Relaxed structures from a DFT study of EtOH adsorbed on amorphous SiO2 with 4.1 OH per nm²

They can include metastable forms and reference structures, such as a clean host or a free molecule. Learned potentials proposed many of the starting structures, and made any amorphous part.

A slab (C2H18O61Si29), relaxed in r2SCAN+rVV10 with the first 34 atoms held:
110
Lattice="12.0481 0 0 -0.1842 12.0409 0 0 0 32" pbc="T T F"
H 6.495 8.504 5
H 1.397 2.37 5.221
H 5.891 4.253 5.189
H 11.44 11.547 5.236
O 0.269 11.591 5.618
O 0.771 2.226 5.933
O 8.161 3.645 6.092
H 10.633 4.226 6.212
Si 6.606 3.958 6.436
Si 6.571 8.685 6.449
Si 0.771 0.764 6.654
O 7.192 10.182 6.744
H 2.94 4.14 6.884
Si 9.444 3.98 7.027
O 5.941 2.668 7.147
O 7.549 7.546 7.092
O 5.076 8.57 7.086
O 2.237 0.405 7.21
O 6.488 5.182 7.481
O 9.145 0.083 7.704
O 11.695 0.874 7.784
O 9.067 5.368 7.81
O 3.884 10.753 7.875
O 9.703 2.679 7.951
Si 7.654 6.183 7.968
Si 7.948 10.878 8
Si 3.326 0.06 8.346
Si 10.2 1.178 8.301
Si 4.285 9.267 8.312
O 8.806 9.659 8.647
O 2.967 8.441 8.835
O 6.863 11.426 9.101
O 5.329 9.28 9.562
O 2.308 11.819 9.685
Si 3.012 4.289 8.331
O 3.006 5.886 8.462
O 4.472 1.163 8.66
Si 5.366 2.514 8.669
O 4.384 3.746 8.989
O 1.806 3.576 9.149
O 7.318 6.418 9.535
Si 2.849 7.019 9.57
O 6.529 2.616 9.811
O 10.356 1.102 9.902
Si 9.192 9.467 10.215
O 1.404 6.802 10.272
O 10.677 9.993 10.499
O 11.732 3.287 10.559
O 4.135 7.027 10.573
Si 1.302 3.313 10.671
O 8.997 7.956 10.714
Si 7.105 11.491 10.704
O 9.041 3.183 10.775
Si 10.454 2.373 10.909
Si 4.961 8.398 10.91
O 7.974 0.858 11.037
Si 7.611 2.43 11.009
Si 7.654 7.075 10.967
Si 2.004 0.279 11.139
O 8.173 10.357 11.106
O 1.946 1.911 11.216
O 0.326 11.783 11.372
O 6.406 7.993 11.492
O 1.721 4.584 11.617
Si 1.18 6.122 11.734
O 5.86 11.332 11.724
Si 11.428 10.564 11.808
O 3.97 9.255 11.851
O 7.939 6.036 12.163
O 11.715 6.146 12.321
O 2.752 11.615 12.269
O 10.719 1.826 12.4
O 0.233 9.311 12.361
O 7.132 2.748 12.522
O 1.969 7.166 12.714
O 10.363 11.212 12.88
Si 3.361 10.268 12.956
Si 10.291 0.689 13.449
Si 1.166 8.438 13.369
H 7.975 10.338 13.408
Si 5.944 11.274 13.377
H 3.207 2.544 13.461
Si 8.257 6.43 13.725
O 9.707 7.185 13.736
O 8.752 0.94 13.835
Si 11.194 6.572 13.828
O 7.12 10.249 13.846
Si 7.38 1.851 13.881
O 2.276 9.488 13.884
O 4.559 10.685 13.938
O 6.229 0.722 13.959
H 7.003 8.271 14.145
O 0.75 3.337 14.34
O 7.113 7.339 14.384
O 0.141 7.741 14.415
C 3.022 2.44 14.53
H 0.364 2.469 14.544
H 11.774 4.517 14.639
O 8.412 5.07 14.605
O 11.284 0.947 14.724
H 2.663 1.425 14.721
H 2.363 4.479 14.773
O 11.13 5.273 14.785
H 9.344 4.915 14.858
C 2.022 3.468 15.005
H 3.97 2.561 15.058
H 7.583 3.694 15.072
O 7.291 2.765 15.183
H 11.153 0.436 15.524
H 1.875 3.405 16.089

A slab (C2H18O61Si29), relaxed in r2SCAN+rVV10 with the first 34 atoms held:
110
Lattice="12.0481 0 0 -0.1842 12.0409 0 0 0 32" pbc="T T F"
H 6.495 8.504 5
H 1.397 2.37 5.221
H 5.891 4.253 5.189
H 11.44 11.547 5.236
O 0.269 11.591 5.618
O 0.771 2.226 5.933
O 8.161 3.645 6.092
H 10.633 4.226 6.212
Si 6.606 3.958 6.436
Si 6.571 8.685 6.449
Si 0.771 0.764 6.654
O 7.192 10.182 6.744
H 2.94 4.14 6.884
Si 9.444 3.98 7.027
O 5.941 2.668 7.147
O 7.549 7.546 7.092
O 5.076 8.57 7.086
O 2.237 0.405 7.21
O 6.488 5.182 7.481
O 9.145 0.083 7.704
O 11.695 0.874 7.784
O 9.067 5.368 7.81
O 3.884 10.753 7.875
O 9.703 2.679 7.951
Si 7.654 6.183 7.968
Si 7.948 10.878 8
Si 3.326 0.06 8.346
Si 10.2 1.178 8.301
Si 4.285 9.267 8.312
O 8.806 9.659 8.647
O 2.967 8.441 8.835
O 6.863 11.426 9.101
O 5.329 9.28 9.562
O 2.308 11.819 9.685
Si 3.036 4.308 8.324
O 3.05 5.903 8.442
O 4.468 1.166 8.659
Si 5.371 2.511 8.67
O 4.394 3.747 8.99
O 1.821 3.626 9.156
O 7.322 6.417 9.536
Si 2.865 7.016 9.568
O 6.526 2.611 9.814
O 10.352 1.097 9.9
Si 9.195 9.473 10.217
O 1.423 6.734 10.264
O 11.722 3.291 10.505
O 10.676 10.003 10.514
Si 1.286 3.313 10.646
O 4.138 7.031 10.582
O 9.006 7.956 10.707
Si 7.109 11.492 10.707
O 9.035 3.19 10.751
Si 10.445 2.379 10.893
Si 4.968 8.404 10.914
O 7.974 0.86 11.041
Si 7.612 2.433 11.011
Si 7.662 7.079 10.966
Si 2.002 0.277 11.14
O 8.171 10.354 11.101
O 1.93 1.919 11.214
O 0.328 11.787 11.374
O 6.413 7.995 11.489
O 1.659 4.542 11.688
Si 1.168 6.119 11.746
O 5.865 11.331 11.727
O 3.975 9.263 11.85
Si 11.411 10.587 11.83
O 7.95 6.048 12.169
O 11.707 6.141 12.343
O 2.761 11.628 12.268
O 10.736 1.873 12.386
O 0.216 9.327 12.382
O 7.147 2.765 12.523
O 1.958 7.179 12.7
O 10.354 11.257 12.884
Si 3.374 10.281 12.957
Si 1.165 8.457 13.373
Si 5.964 11.284 13.38
Si 10.352 0.742 13.483
H 1.089 3.386 13.527
H 3.371 2.535 13.642
H 8.037 10.448 13.583
Si 8.251 6.456 13.731
O 8.799 1.002 13.849
Si 11.194 6.59 13.849
O 9.709 7.196 13.756
O 6.265 0.733 13.95
Si 7.41 1.872 13.887
O 2.288 9.495 13.878
O 7.133 10.26 13.863
O 4.574 10.698 13.935
H 7.037 8.324 14.146
O 7.11 7.383 14.366
O 0.158 7.742 14.425
O 0.874 3.305 14.467
O 8.38 5.101 14.623
O 11.352 0.905 14.733
C 3.125 2.36 14.693
H 2.727 1.349 14.794
H 11.881 1.72 14.751
H 11.797 4.58 14.752
O 11.123 5.295 14.82
H 9.297 4.939 14.913
H 7.546 3.718 15.082
H 2.528 4.4 15.099
O 7.259 2.788 15.182
C 2.136 3.383 15.193
H 4.053 2.422 15.262
H 1.867 3.214 16.235

A slab (C2H18O61Si29), relaxed in r2SCAN+rVV10 with the first 34 atoms held:
110
Lattice="12.0481 0 0 -0.1842 12.0409 0 0 0 32" pbc="T T F"
H 6.495 8.504 5
H 1.397 2.37 5.221
H 5.891 4.253 5.189
H 11.44 11.547 5.236
O 0.269 11.591 5.618
O 0.771 2.226 5.933
O 8.161 3.645 6.092
H 10.633 4.226 6.212
Si 6.606 3.958 6.436
Si 6.571 8.685 6.449
Si 0.771 0.764 6.654
O 7.192 10.182 6.744
H 2.94 4.14 6.884
Si 9.444 3.98 7.027
O 5.941 2.668 7.147
O 7.549 7.546 7.092
O 5.076 8.57 7.086
O 2.237 0.405 7.21
O 6.488 5.182 7.481
O 9.145 0.083 7.704
O 11.695 0.874 7.784
O 9.067 5.368 7.81
O 3.884 10.753 7.875
O 9.703 2.679 7.951
Si 7.654 6.183 7.968
Si 7.948 10.878 8
Si 3.326 0.06 8.346
Si 10.2 1.178 8.301
Si 4.285 9.267 8.312
O 8.806 9.659 8.647
O 2.967 8.441 8.835
O 6.863 11.426 9.101
O 5.329 9.28 9.562
O 2.308 11.819 9.685
Si 3.011 4.287 8.331
O 2.997 5.883 8.467
O 4.471 1.164 8.66
Si 5.366 2.515 8.669
O 4.385 3.748 8.988
O 1.808 3.563 9.146
O 7.32 6.418 9.535
Si 2.845 7.02 9.571
O 6.529 2.618 9.81
O 10.356 1.1 9.902
Si 9.194 9.468 10.214
O 1.398 6.806 10.273
O 10.68 9.992 10.496
O 11.735 3.283 10.561
O 4.132 7.026 10.573
Si 1.305 3.309 10.67
O 8.998 7.957 10.714
Si 7.106 11.491 10.704
O 9.041 3.183 10.775
Si 10.454 2.372 10.909
Si 4.96 8.397 10.909
O 7.974 0.859 11.034
Si 7.611 2.431 11.008
Si 7.655 7.075 10.968
Si 2.008 0.279 11.142
O 8.176 10.358 11.105
O 1.948 1.912 11.228
O 0.33 11.781 11.374
O 6.405 7.99 11.492
O 1.722 4.587 11.607
Si 1.179 6.123 11.735
O 5.863 11.332 11.726
O 3.97 9.256 11.849
Si 11.431 10.562 11.806
O 7.944 6.038 12.165
O 11.719 6.138 12.335
O 2.757 11.617 12.271
O 10.715 1.822 12.399
O 0.234 9.309 12.36
O 7.132 2.747 12.521
O 1.972 7.17 12.707
O 10.362 11.206 12.876
Si 3.365 10.269 12.957
Si 10.282 0.681 13.443
Si 1.171 8.439 13.368
H 7.98 10.342 13.41
Si 5.947 11.274 13.378
Si 8.265 6.429 13.727
O 9.715 7.182 13.743
O 8.743 0.928 13.824
Si 11.204 6.572 13.842
O 7.125 10.252 13.848
Si 7.378 1.849 13.879
O 2.279 9.491 13.884
O 4.564 10.68 13.939
O 6.223 0.724 13.96
H 2.968 4.742 13.962
H 7.013 8.271 14.151
O 0.747 3.315 14.43
O 7.121 7.338 14.387
O 0.152 7.744 14.42
H 0.252 2.485 14.528
H 2.582 2.366 14.57
O 8.419 5.068 14.605
O 11.268 0.947 14.72
H 11.814 4.552 14.72
O 11.139 5.286 14.815
H 9.347 4.92 14.876
C 2.771 4.468 14.999
C 2.025 3.161 15.077
H 7.598 3.692 15.066
O 7.306 2.763 15.182
H 11.129 0.458 15.534
H 3.729 4.383 15.514
H 2.201 5.271 15.473
H 1.872 2.862 16.12

A slab (C2H18O61Si29), relaxed in r2SCAN+rVV10 with the first 34 atoms held:
110
Lattice="12.0481 0 0 -0.1842 12.0409 0 0 0 32" pbc="T T F"
H 6.495 8.504 5
H 1.397 2.37 5.221
H 5.891 4.253 5.189
H 11.44 11.547 5.236
O 0.269 11.591 5.618
O 0.771 2.226 5.933
O 8.161 3.645 6.092
H 10.633 4.226 6.212
Si 6.606 3.958 6.436
Si 6.571 8.685 6.449
Si 0.771 0.764 6.654
O 7.192 10.182 6.744
H 2.94 4.14 6.884
Si 9.444 3.98 7.027
O 5.941 2.668 7.147
O 7.549 7.546 7.092
O 5.076 8.57 7.086
O 2.237 0.405 7.21
O 6.488 5.182 7.481
O 9.145 0.083 7.704
O 11.695 0.874 7.784
O 9.067 5.368 7.81
O 3.884 10.753 7.875
O 9.703 2.679 7.951
Si 7.654 6.183 7.968
Si 7.948 10.878 8
Si 3.326 0.06 8.346
Si 10.2 1.178 8.301
Si 4.285 9.267 8.312
O 8.806 9.659 8.647
O 2.967 8.441 8.835
O 6.863 11.426 9.101
O 5.329 9.28 9.562
O 2.308 11.819 9.685
Si 3.032 4.302 8.324
O 3.035 5.897 8.448
O 4.467 1.167 8.66
Si 5.37 2.512 8.669
O 4.393 3.748 8.99
O 1.82 3.602 9.148
O 7.322 6.417 9.536
Si 2.86 7.017 9.568
O 6.527 2.613 9.812
O 10.35 1.095 9.901
Si 9.195 9.472 10.217
O 1.416 6.75 10.265
O 11.722 3.286 10.508
O 10.678 9.999 10.514
Si 1.286 3.309 10.643
O 4.136 7.029 10.579
O 9.004 7.956 10.709
Si 7.109 11.49 10.706
O 9.034 3.187 10.756
Si 10.444 2.375 10.896
Si 4.966 8.402 10.913
O 7.97 0.86 11.041
Si 7.609 2.433 11.011
Si 7.661 7.078 10.967
Si 2.003 0.274 11.142
O 8.173 10.355 11.101
O 1.927 1.917 11.227
O 0.33 11.78 11.377
O 6.41 7.992 11.491
O 1.668 4.548 11.664
Si 1.172 6.117 11.742
O 5.865 11.326 11.727
O 3.971 9.262 11.846
Si 11.411 10.58 11.832
O 7.953 6.047 12.169
O 11.713 6.135 12.344
O 2.763 11.629 12.271
O 10.735 1.865 12.388
O 0.213 9.321 12.386
O 7.137 2.765 12.52
O 1.962 7.176 12.7
O 10.351 11.25 12.883
Si 3.373 10.277 12.956
Si 1.167 8.451 13.374
Si 5.963 11.28 13.38
Si 10.34 0.733 13.483
H 1.095 3.214 13.579
H 3.469 3.319 13.602
H 8.037 10.447 13.578
Si 8.259 6.445 13.732
O 8.787 0.997 13.839
O 9.719 7.179 13.764
O 6.254 0.731 13.947
Si 7.399 1.869 13.883
Si 11.207 6.578 13.852
O 2.288 9.492 13.877
O 7.135 10.26 13.864
O 4.575 10.688 13.934
H 7.043 8.311 14.152
O 7.121 7.371 14.373
O 0.166 7.734 14.429
O 0.884 3.233 14.522
C 3.301 3.667 14.624
H 3.156 4.749 14.605
O 8.388 5.085 14.617
O 11.331 0.891 14.74
H 11.813 1.734 14.791
H 11.839 4.59 14.783
O 11.142 5.28 14.821
H 9.303 4.92 14.909
H 7.548 3.712 15.079
O 7.252 2.785 15.18
C 2.12 2.965 15.246
H 4.205 3.45 15.196
H 2.27 1.882 15.268
H 1.93 3.307 16.262
